Relaxed structures from a DFT study of Al(C2H5)3F adsorbed on Al-terminated RuAl(100)

They can include metastable forms and reference structures, such as a clean host or a free molecule. Learned potentials proposed many of the starting structures, and made any amorphous part.

A slab (Al49C6FH15Ru36), relaxed in rev-vdW-DF2 with the first 48 atoms held:
107
Lattice="10.7907 0 0 -4.1503 9.9606 0 0 0 30" pbc="T T F"
Al 0 0 6
Al 4.15 0.83 6
Al 8.3 1.66 6
Al 1.66 2.49 6
Al 5.81 3.32 6
Al -0.83 4.15 6
Al 3.32 4.98 6
Al 7.471 5.81 6
Al 0.83 6.64 6
Al 4.98 7.471 6
Al -1.66 8.3 6
Al 2.49 9.131 6
Ru 2.075 0.415 7.496
Ru 6.225 1.245 7.496
Ru -0.415 2.075 7.496
Ru 3.735 2.905 7.496
Ru 7.886 3.735 7.496
Ru 1.245 4.565 7.496
Ru 5.395 5.395 7.496
Ru -1.245 6.225 7.496
Ru 2.905 7.056 7.496
Ru 7.055 7.886 7.496
Ru 0.415 8.716 7.496
Ru 4.565 9.546 7.496
Al 0 0 8.993
Al 4.15 0.83 8.993
Al 8.3 1.66 8.993
Al 1.66 2.49 8.993
Al 5.81 3.32 8.993
Al -0.83 4.15 8.993
Al 3.32 4.98 8.993
Al 7.471 5.81 8.993
Al 0.83 6.64 8.993
Al 4.98 7.471 8.993
Al -1.66 8.3 8.993
Al 2.49 9.131 8.993
Ru 2.075 0.415 10.489
Ru 6.225 1.245 10.489
Ru -0.415 2.075 10.489
Ru 3.735 2.905 10.489
Ru 7.886 3.735 10.489
Ru 1.245 4.565 10.489
Ru 5.395 5.395 10.489
Ru -1.245 6.225 10.489
Ru 2.905 7.056 10.489
Ru 7.055 7.886 10.489
Ru 0.415 8.716 10.489
Ru 4.565 9.546 10.489
Al 0.043 0.013 12.023
Al 4.106 0.823 12.007
Al 8.322 1.668 11.956
Al 1.66 2.454 12.021
Al 5.797 3.321 11.955
Al -0.819 4.133 11.967
Al 3.31 4.971 11.962
Al 7.471 5.827 11.961
Al 0.828 6.637 11.965
Al 4.987 7.473 11.953
Al -1.669 8.334 12
Al 2.482 9.129 11.955
Ru 6.238 1.256 13.477
Ru 3.713 2.898 13.523
Ru 7.878 3.749 13.499
Ru 1.246 4.553 13.543
Ru 5.393 5.401 13.484
Ru -1.241 6.208 13.499
Ru 2.903 7.052 13.494
Ru 7.046 7.91 13.536
Ru 0.413 8.725 13.53
Ru 4.571 9.546 13.478
Ru -0.394 2.056 13.551
Ru 2.054 0.421 13.905
Al 8.297 1.667 14.743
Al 5.797 3.334 14.754
Al -0.846 4.124 14.772
Al 3.336 4.981 14.771
Al 7.456 5.829 14.773
Al 0.837 6.646 14.777
Al 4.969 7.468 14.759
Al -1.653 8.189 14.817
Al 2.514 9.137 14.753
Al 4.301 0.88 14.874
Al 1.625 2.589 15.027
Al 6.48 9.941 15.079
Al 2.209 0.497 16.532
F 4.043 0.977 16.681
H 9.336 0.687 17.127
H 4.687 8.212 17.098
C 6.039 9.938 17.112
C 1.769 2.528 17.29
H 2.634 3.215 17.258
H 0.364 4.201 17.268
H -2.295 8.041 17.477
H 0.267 8.323 17.524
H 6.338 7.822 17.637
H -0.394 2.653 17.7
C 5.557 8.596 17.674
H 0.101 0.414 17.841
C 0.519 3.255 17.816
C -1.809 8.956 17.874
H 2.09 1.85 18.12
C -0.395 8.604 18.36
H 5.207 8.665 18.719
H -2.441 9.218 18.744
H 0.611 3.52 18.882
H 0.086 9.457 18.863
H -0.405 7.759 19.069

A slab (Al49C6FH15Ru36), relaxed in rev-vdW-DF2 with the first 48 atoms held:
107
Lattice="10.7907 0 0 -4.1503 9.9606 0 0 0 30" pbc="T T F"
Al 0 0 6
Al 4.15 0.83 6
Al 8.3 1.66 6
Al 1.66 2.49 6
Al 5.81 3.32 6
Al -0.83 4.15 6
Al 3.32 4.98 6
Al 7.471 5.81 6
Al 0.83 6.64 6
Al 4.98 7.471 6
Al -1.66 8.3 6
Al 2.49 9.131 6
Ru 2.075 0.415 7.496
Ru 6.225 1.245 7.496
Ru -0.415 2.075 7.496
Ru 3.735 2.905 7.496
Ru 7.886 3.735 7.496
Ru 1.245 4.565 7.496
Ru 5.395 5.395 7.496
Ru -1.245 6.225 7.496
Ru 2.905 7.056 7.496
Ru 7.055 7.886 7.496
Ru 0.415 8.716 7.496
Ru 4.565 9.546 7.496
Al 0 0 8.993
Al 4.15 0.83 8.993
Al 8.3 1.66 8.993
Al 1.66 2.49 8.993
Al 5.81 3.32 8.993
Al -0.83 4.15 8.993
Al 3.32 4.98 8.993
Al 7.471 5.81 8.993
Al 0.83 6.64 8.993
Al 4.98 7.471 8.993
Al -1.66 8.3 8.993
Al 2.49 9.131 8.993
Ru 2.075 0.415 10.489
Ru 6.225 1.245 10.489
Ru -0.415 2.075 10.489
Ru 3.735 2.905 10.489
Ru 7.886 3.735 10.489
Ru 1.245 4.565 10.489
Ru 5.395 5.395 10.489
Ru -1.245 6.225 10.489
Ru 2.905 7.056 10.489
Ru 7.055 7.886 10.489
Ru 0.415 8.716 10.489
Ru 4.565 9.546 10.489
Al 0.016 0.006 11.957
Al 4.142 0.876 12.018
Al 8.281 1.667 11.96
Al 1.695 2.501 12.002
Al 5.778 3.313 12.018
Al -0.821 4.153 11.967
Al 3.331 4.929 12.023
Al 7.458 5.798 11.968
Al 0.827 6.628 11.952
Al 4.987 7.458 11.954
Al -1.662 8.309 11.955
Al 2.489 9.145 11.954
Ru 2.092 0.424 13.539
Ru 6.211 1.26 13.536
Ru -0.438 2.072 13.49
Ru 7.888 3.736 13.536
Ru 1.271 4.579 13.543
Ru 5.377 5.372 13.536
Ru -1.253 6.225 13.503
Ru 2.912 7.045 13.464
Ru 7.058 7.889 13.489
Ru 0.415 8.71 13.48
Ru 4.582 9.55 13.49
Ru 3.736 2.91 13.934
Al 4.984 7.469 14.741
Al 2.513 9.107 14.719
Al 8.282 1.643 14.782
Al 1.528 2.482 14.812
Al -0.814 4.164 14.777
Al 7.449 5.826 14.776
Al 0.829 6.661 14.753
Al -1.664 8.292 14.76
Al -4.136 9.958 14.777
Al 4.209 0.655 14.962
Al 5.925 3.366 14.971
Al 3.309 5.143 15.099
Al 3.772 2.631 16.523
F 5.492 3.252 16.833
H 5.395 0.095 16.974
C 3.412 5.677 17.093
H 4.231 6.43 17.093
H 1.853 7.216 17.113
C 4.405 0.56 17.151
H -0.7 8.555 17.182
H 1.655 1.869 17.736
H 1.682 3.62 17.674
H 1.3 5.635 17.708
C 2.162 6.323 17.696
H 3.784 4.909 17.791
C -0.694 9.489 17.774
H -1.732 9.849 17.822
H 4.677 1.284 17.948
C 2.316 2.744 17.888
H 2.308 6.675 18.733
H -0.389 9.203 18.795
C 2.755 2.781 19.363
H 3.332 1.885 19.643
H 3.39 3.655 19.577
H 1.892 2.832 20.047

A slab (Al49C6FH15Ru36), relaxed in rev-vdW-DF2 with the first 48 atoms held:
107
Lattice="10.7907 0 0 -4.1503 9.9606 0 0 0 30" pbc="T T F"
Al 0 0 6
Al 4.15 0.83 6
Al 8.3 1.66 6
Al 1.66 2.49 6
Al 5.81 3.32 6
Al -0.83 4.15 6
Al 3.32 4.98 6
Al 7.471 5.81 6
Al 0.83 6.64 6
Al 4.98 7.471 6
Al -1.66 8.3 6
Al 2.49 9.131 6
Ru 2.075 0.415 7.496
Ru 6.225 1.245 7.496
Ru -0.415 2.075 7.496
Ru 3.735 2.905 7.496
Ru 7.886 3.735 7.496
Ru 1.245 4.565 7.496
Ru 5.395 5.395 7.496
Ru -1.245 6.225 7.496
Ru 2.905 7.056 7.496
Ru 7.055 7.886 7.496
Ru 0.415 8.716 7.496
Ru 4.565 9.546 7.496
Al 0 0 8.993
Al 4.15 0.83 8.993
Al 8.3 1.66 8.993
Al 1.66 2.49 8.993
Al 5.81 3.32 8.993
Al -0.83 4.15 8.993
Al 3.32 4.98 8.993
Al 7.471 5.81 8.993
Al 0.83 6.64 8.993
Al 4.98 7.471 8.993
Al -1.66 8.3 8.993
Al 2.49 9.131 8.993
Ru 2.075 0.415 10.489
Ru 6.225 1.245 10.489
Ru -0.415 2.075 10.489
Ru 3.735 2.905 10.489
Ru 7.886 3.735 10.489
Ru 1.245 4.565 10.489
Ru 5.395 5.395 10.489
Ru -1.245 6.225 10.489
Ru 2.905 7.056 10.489
Ru 7.055 7.886 10.489
Ru 0.415 8.716 10.489
Ru 4.565 9.546 10.489
Al 4.154 0.836 11.972
Al 8.298 1.667 11.973
Al 1.667 2.493 11.97
Al 5.811 3.322 11.989
Al -0.838 4.149 11.973
Al 3.328 4.98 11.973
Al 7.468 5.806 11.983
Al 0.825 6.638 11.968
Al 4.983 7.463 11.973
Al -1.662 8.297 11.969
Al 2.49 9.138 11.97
Al 6.64 9.955 11.967
Ru 2.075 0.413 13.519
Ru 6.225 1.258 13.542
Ru -0.407 2.068 13.52
Ru 3.747 2.91 13.542
Ru 1.248 4.567 13.524
Ru -1.252 6.225 13.536
Ru 2.895 7.06 13.521
Ru 7.058 7.879 13.536
Ru 0.413 8.715 13.519
Ru 4.565 9.549 13.524
Ru 7.869 3.738 13.552
Ru 5.405 5.381 13.552
Al 4.15 0.829 14.789
Al 8.306 1.67 14.796
Al 1.672 2.492 14.792
Al -0.833 4.14 14.775
Al 3.327 4.989 14.796
Al 0.822 6.639 14.796
Al 4.972 7.464 14.774
Al -1.659 8.302 14.799
Al 2.487 9.142 14.792
Al 6.642 9.953 14.796
Al 5.807 3.315 14.949
Al 7.474 5.816 14.872
F 5.784 3.282 16.779
H 8.042 5.039 16.838
H 6.534 6.069 16.851
H 3.421 4.8 17.346
H 8.118 1.704 17.364
C 7.338 5.62 17.477
H -2.206 7.442 17.619
H 9.25 2.975 17.88
H 4.134 6.347 17.861
C 3.67 5.418 18.237
C 8.58 2.182 18.256
C -2.71 6.694 18.263
Al 6.325 4.103 18.369
H 9.223 1.411 18.714
H 2.703 5.702 18.688
H -1.933 6.25 18.905
H 7.393 7.25 18.92
C 7.501 2.734 19.198
C 4.599 4.65 19.188
H 6.886 1.899 19.581
H 4.073 3.756 19.571
H 7.991 3.162 20.093
H 4.793 5.272 20.081

A slab (Al49C6FH15Ru36), relaxed in rev-vdW-DF2 with the first 48 atoms held:
107
Lattice="10.7907 0 0 -4.1503 9.9606 0 0 0 30" pbc="T T F"
Al 0 0 6
Al 4.15 0.83 6
Al 8.3 1.66 6
Al 1.66 2.49 6
Al 5.81 3.32 6
Al -0.83 4.15 6
Al 3.32 4.98 6
Al 7.471 5.81 6
Al 0.83 6.64 6
Al 4.98 7.471 6
Al -1.66 8.3 6
Al 2.49 9.131 6
Ru 2.075 0.415 7.496
Ru 6.225 1.245 7.496
Ru -0.415 2.075 7.496
Ru 3.735 2.905 7.496
Ru 7.886 3.735 7.496
Ru 1.245 4.565 7.496
Ru 5.395 5.395 7.496
Ru -1.245 6.225 7.496
Ru 2.905 7.056 7.496
Ru 7.055 7.886 7.496
Ru 0.415 8.716 7.496
Ru 4.565 9.546 7.496
Al 0 0 8.993
Al 4.15 0.83 8.993
Al 8.3 1.66 8.993
Al 1.66 2.49 8.993
Al 5.81 3.32 8.993
Al -0.83 4.15 8.993
Al 3.32 4.98 8.993
Al 7.471 5.81 8.993
Al 0.83 6.64 8.993
Al 4.98 7.471 8.993
Al -1.66 8.3 8.993
Al 2.49 9.131 8.993
Ru 2.075 0.415 10.489
Ru 6.225 1.245 10.489
Ru -0.415 2.075 10.489
Ru 3.735 2.905 10.489
Ru 7.886 3.735 10.489
Ru 1.245 4.565 10.489
Ru 5.395 5.395 10.489
Ru -1.245 6.225 10.489
Ru 2.905 7.056 10.489
Ru 7.055 7.886 10.489
Ru 0.415 8.716 10.489
Ru 4.565 9.546 10.489
Al 0.003 0.008 11.972
Al 4.148 0.836 11.972
Al 8.308 1.667 11.972
Al 1.661 2.493 11.99
Al 5.807 3.321 11.975
Al -0.825 4.15 11.981
Al 3.313 4.974 11.979
Al 7.467 5.806 11.97
Al 0.83 6.628 11.972
Al 4.982 7.467 11.966
Al -1.66 8.305 11.97
Al 2.489 9.13 11.964
Ru 2.075 0.425 13.537
Ru 6.233 1.241 13.523
Ru -0.402 2.086 13.545
Ru 3.724 2.908 13.546
Ru 7.889 3.738 13.538
Ru 5.387 5.395 13.534
Ru -1.253 6.227 13.524
Ru 2.909 7.054 13.517
Ru 7.053 7.887 13.519
Ru 0.417 8.716 13.521
Ru 4.564 9.543 13.515
Ru 1.247 4.545 13.566
Al 10.787 0.005 14.786
Al 4.154 0.835 14.788
Al 8.316 1.661 14.79
Al 5.804 3.316 14.791
Al -0.832 4.165 14.846
Al 3.314 4.992 14.84
Al 7.464 5.813 14.797
Al 0.831 6.631 14.768
Al 4.978 7.471 14.796
Al -1.662 8.307 14.79
Al 2.492 9.122 14.793
Al 1.665 2.477 14.948
F 1.674 2.433 16.781
H -0.706 3.538 16.868
H 3.419 4.388 16.864
H -0.377 5.287 17.159
H 2.464 5.877 17.201
C -0.443 4.299 17.655
C 2.895 4.972 17.671
Al 1.417 3.68 18.157
H 8.229 4.57 18.232
H 4.771 5.988 18.258
C -1.584 4.313 18.678
C 3.959 5.379 18.696
H 9.097 3.333 19.168
H 4.425 4.498 19.163
H -1.387 5.049 19.472
H 3.512 5.975 19.507
H 0.887 1.815 19.832
H 2.609 2.157 19.837
C 1.617 2.647 19.829
C 1.449 3.479 21.114
H 0.451 3.944 21.171
H 2.184 4.298 21.168
H 1.573 2.88 22.031
